Relaxed surfaces of HgMo3Se6 (P-6m2)

Miller indices refer to the conventional cell with roughly a = 3.3 Å, c = 22.6 Å. A slab's termination, or an adsorbate's site, needn't be the most stable one. Unless it was free, the lattice is the bulk crystal's, which may come from another functional.

A (0001) slab (1 Hg, 3 Mo and 6 Se atoms), relaxed in r2SCAN+rVV10 with the first 4 atoms held:
10
Lattice="3.3049 0 0 -1.6524 2.8621 0 0 0 33.9234" pbc="T T F"
Se 0 1.908 13.833
Mo 0 0 15.49
Se 0 1.908 17.15
Hg 0 0 20.233
Se 0 0 7.286
Mo 0 1.908 8.941
Se 0 0 10.599
Se 0 1.908 23.322
Mo 0 0 24.982
Se 0 1.908 26.637

A (0001) slab (2 Hg, 6 Mo and 12 Se atoms), relaxed in r2SCAN+rVV10:
20
Lattice="3.3049 0 0 0 5.7242 0 0 0 37.1513" pbc="T T F"
Hg 0 0.058 7.344
Se 0 1.904 10.361
Se 1.652 4.76 10.366
Mo 1.652 2.854 12.024
Mo 0 5.719 12.02
Se 0 1.9 13.68
Se 1.652 4.765 13.679
Se 1.652 2.856 16.918
Se 0 5.718 16.918
Mo 0 1.902 18.575
Mo 1.652 4.764 18.576
Se 1.652 2.856 20.233
Se 0 5.718 20.233
Se 0 1.903 23.472
Se 1.652 4.762 23.471
Mo 1.652 2.857 25.131
Mo 0 5.716 25.127
Se 0 1.898 26.786
Se 1.652 4.766 26.79
Hg 1.652 2.921 29.807
